Relaxed structures from a DFT study of the reaction C (second layer) + Si (top layer) → C (top layer) + Si (second layer) (direct exchange between the top two layers; the two bonded atoms swap places directly, with no adatom or vacancy to help) on clean Si(001)-2×1

They can include metastable forms and reference structures, such as a clean host or a free molecule. Learned potentials proposed many of the starting structures, and made any amorphous part.

A slab (CH32Si111), relaxed in r2SCAN+rVV10 with the first 64 atoms held:
144
Lattice="15.3748 0 0 0 15.3748 0 0 0 22.5" pbc="T T F"
H 1.922 0.789 6
H 5.766 0.789 6
H 9.609 0.789 6
H 13.453 0.789 6
H 1.922 3.055 6
H 5.766 3.055 6
H 9.609 3.055 6
H 13.453 3.055 6
H 1.922 4.633 6
H 5.766 4.633 6
H 9.609 4.633 6
H 13.453 4.633 6
H 1.922 6.899 6
H 5.766 6.899 6
H 9.609 6.899 6
H 13.453 6.899 6
H 1.922 8.476 6
H 5.766 8.476 6
H 9.609 8.476 6
H 13.453 8.476 6
H 1.922 10.742 6
H 5.766 10.742 6
H 9.609 10.742 6
H 13.453 10.742 6
H 1.922 12.32 6
H 5.766 12.32 6
H 9.609 12.32 6
H 13.453 12.32 6
H 1.922 14.586 6
H 5.766 14.586 6
H 9.609 14.586 6
H 13.453 14.586 6
Si 1.922 1.922 6.968
Si 5.766 1.922 6.968
Si 9.609 1.922 6.968
Si 13.453 1.922 6.968
Si 1.922 5.766 6.968
Si 5.766 5.766 6.968
Si 9.609 5.766 6.968
Si 13.453 5.766 6.968
Si 1.922 9.609 6.968
Si 5.766 9.609 6.968
Si 9.609 9.609 6.968
Si 13.453 9.609 6.968
Si 1.922 13.453 6.968
Si 5.766 13.453 6.968
Si 9.609 13.453 6.968
Si 13.453 13.453 6.968
Si 0 1.922 8.327
Si 3.844 1.922 8.327
Si 7.687 1.922 8.327
Si 11.531 1.922 8.327
Si 0 5.766 8.327
Si 3.844 5.766 8.327
Si 7.687 5.766 8.327
Si 11.531 5.766 8.327
Si 0 9.609 8.327
Si 3.844 9.609 8.327
Si 7.687 9.609 8.327
Si 11.531 9.609 8.327
Si 0 13.453 8.327
Si 3.844 13.453 8.327
Si 7.687 13.453 8.327
Si 11.531 13.453 8.327
Si 3.909 0 9.684
Si 7.674 0 9.692
Si 11.584 0 9.693
Si 15.351 0 9.693
Si 3.877 3.849 9.697
Si 7.625 3.84 9.682
Si 11.554 3.837 9.679
Si 15.316 3.843 9.684
Si 3.895 7.687 9.67
Si 7.659 7.688 9.671
Si 11.59 7.687 9.666
Si 15.359 7.687 9.686
Si 3.877 11.525 9.697
Si 7.624 11.535 9.682
Si 11.554 11.537 9.679
Si 15.315 11.532 9.684
Si 1.951 0 10.941
Si 1.897 3.845 10.939
Si 9.587 3.791 10.925
Si 1.951 7.687 10.944
Si 9.635 7.69 10.904
Si 1.897 11.53 10.94
Si 9.585 11.587 10.925
Si 9.634 0.002 10.968
Si 5.797 0 11.148
Si 13.424 3.836 11.143
Si 5.77 7.687 11.118
Si 13.469 7.688 11.127
Si 13.424 11.539 11.143
Si 13.469 0 11.157
Si 5.76 3.866 11.171
Si 5.759 11.508 11.171
Si 9.57 5.738 12.178
Si 9.571 9.642 12.18
Si 1.92 1.923 12.266
Si 9.594 1.915 12.304
Si 1.924 5.764 12.271
Si 1.924 9.611 12.271
Si 1.92 13.451 12.266
Si 9.595 13.464 12.304
Si 13.462 5.772 12.535
Si 13.461 9.603 12.535
Si 5.766 1.927 12.555
Si 13.439 1.924 12.572
Si 5.799 5.814 12.574
Si 5.8 9.561 12.574
Si 5.766 13.447 12.556
Si 13.439 13.45 12.573
Si 11.39 5.738 13.717
Si 11.39 9.637 13.72
Si 3.735 1.819 13.801
Si 11.411 1.796 13.848
Si 0.106 2.03 13.805
Si 7.774 2.066 13.834
Si 0.106 5.653 13.806
Si 3.747 5.883 13.804
Si 7.879 5.972 13.777
Si 7.88 9.403 13.779
Si 3.748 9.493 13.803
Si 0.106 9.718 13.805
Si 0.107 13.343 13.805
Si 7.774 13.305 13.837
Si 3.735 13.557 13.801
Si 11.41 13.576 13.848
C 8.495 7.687 14.285
Si 10.283 7.686 14.343
Si 0.995 -0.001 14.534
Si 10.432 3.785 14.53
Si 2.862 3.853 14.537
Si 0.984 7.686 14.537
Si 2.862 11.523 14.537
Si 10.43 11.589 14.534
Si 8.646 15.372 14.573
Si 8.244 4.002 15.185
Si 8.242 11.37 15.189
Si 3.217 0.001 15.258
Si 10.872 -0.001 15.299
Si 0.634 3.842 15.266
Si 3.201 7.688 15.262
Si 0.634 11.53 15.264

A slab (CH32Si111), relaxed in r2SCAN+rVV10 with the first 64 atoms held:
144
Lattice="15.3748 0 0 0 15.3748 0 0 0 22.5" pbc="T T F"
H 1.922 0.789 6
H 5.766 0.789 6
H 9.609 0.789 6
H 13.453 0.789 6
H 1.922 3.055 6
H 5.766 3.055 6
H 9.609 3.055 6
H 13.453 3.055 6
H 1.922 4.633 6
H 5.766 4.633 6
H 9.609 4.633 6
H 13.453 4.633 6
H 1.922 6.899 6
H 5.766 6.899 6
H 9.609 6.899 6
H 13.453 6.899 6
H 1.922 8.476 6
H 5.766 8.476 6
H 9.609 8.476 6
H 13.453 8.476 6
H 1.922 10.742 6
H 5.766 10.742 6
H 9.609 10.742 6
H 13.453 10.742 6
H 1.922 12.32 6
H 5.766 12.32 6
H 9.609 12.32 6
H 13.453 12.32 6
H 1.922 14.586 6
H 5.766 14.586 6
H 9.609 14.586 6
H 13.453 14.586 6
Si 1.922 1.922 6.968
Si 5.766 1.922 6.968
Si 9.609 1.922 6.968
Si 13.453 1.922 6.968
Si 1.922 5.766 6.968
Si 5.766 5.766 6.968
Si 9.609 5.766 6.968
Si 13.453 5.766 6.968
Si 1.922 9.609 6.968
Si 5.766 9.609 6.968
Si 9.609 9.609 6.968
Si 13.453 9.609 6.968
Si 1.922 13.453 6.968
Si 5.766 13.453 6.968
Si 9.609 13.453 6.968
Si 13.453 13.453 6.968
Si 0 1.922 8.327
Si 3.844 1.922 8.327
Si 7.687 1.922 8.327
Si 11.531 1.922 8.327
Si 0 5.766 8.327
Si 3.844 5.766 8.327
Si 7.687 5.766 8.327
Si 11.531 5.766 8.327
Si 0 9.609 8.327
Si 3.844 9.609 8.327
Si 7.687 9.609 8.327
Si 11.531 9.609 8.327
Si 0 13.453 8.327
Si 3.844 13.453 8.327
Si 7.687 13.453 8.327
Si 11.531 13.453 8.327
Si 3.918 0.006 9.692
Si 15.357 0.003 9.692
Si 3.848 3.844 9.679
Si 7.622 3.844 9.674
Si 11.548 3.844 9.677
Si 15.303 3.844 9.686
Si 3.917 7.681 9.692
Si 7.66 7.691 9.676
Si 11.605 7.69 9.675
Si 15.357 7.684 9.692
Si 3.866 11.531 9.69
Si 7.628 11.531 9.687
Si 11.543 11.531 9.692
Si 15.311 11.531 9.684
Si 7.66 15.371 9.676
Si 11.605 15.372 9.675
Si 1.957 0.003 10.942
Si 1.883 3.843 10.944
Si 9.579 3.843 10.922
Si 1.957 7.685 10.942
Si 9.637 7.738 10.898
Si 1.892 11.531 10.941
Si 9.637 15.324 10.898
Si 9.577 11.531 10.96
Si 5.728 3.843 11.121
Si 13.414 3.844 11.149
Si 13.423 11.531 11.147
Si 5.81 0.018 11.165
Si 13.477 0.009 11.157
Si 5.809 7.669 11.165
Si 13.477 7.679 11.158
Si 5.746 11.531 11.151
Si 9.627 1.868 12.186
Si 9.626 5.818 12.184
Si 1.922 1.922 12.273
Si 1.923 5.765 12.273
Si 1.924 9.608 12.268
Si 9.611 9.609 12.277
Si 1.922 13.454 12.267
Si 9.611 13.452 12.276
Si 13.429 1.935 12.577
Si 5.794 1.966 12.572
Si 5.794 5.722 12.572
Si 13.428 5.752 12.578
Si 5.774 9.6 12.559
Si 13.449 9.607 12.558
Si 5.774 13.461 12.559
Si 13.449 13.455 12.558
Si 3.746 1.826 13.806
Si 11.359 1.803 13.797
Si 0.101 2.03 13.812
Si 7.875 2.195 13.767
Si 7.875 5.491 13.766
Si 0.101 5.655 13.81
Si 3.746 5.863 13.807
Si 11.358 5.886 13.797
Si 3.741 9.5 13.802
Si 11.419 9.495 13.812
Si 7.804 9.649 13.812
Si 0.109 9.713 13.804
Si 0.109 13.348 13.804
Si 7.804 13.412 13.811
Si 3.739 13.564 13.801
Si 11.419 13.568 13.811
C 8.563 3.843 14.327
Si 10.363 3.844 14.417
Si 0.991 0.003 14.544
Si 2.845 3.844 14.545
Si 0.993 7.683 14.538
Si 2.857 11.532 14.533
Si 10.539 11.532 14.532
Si 8.686 0.108 14.584
Si 8.685 7.578 14.584
Si 8.32 11.531 15.23
Si 3.22 0.005 15.259
Si 10.909 0.005 15.28
Si 0.624 3.843 15.272
Si 3.22 7.684 15.259
Si 10.909 7.683 15.282
Si 0.635 11.531 15.257
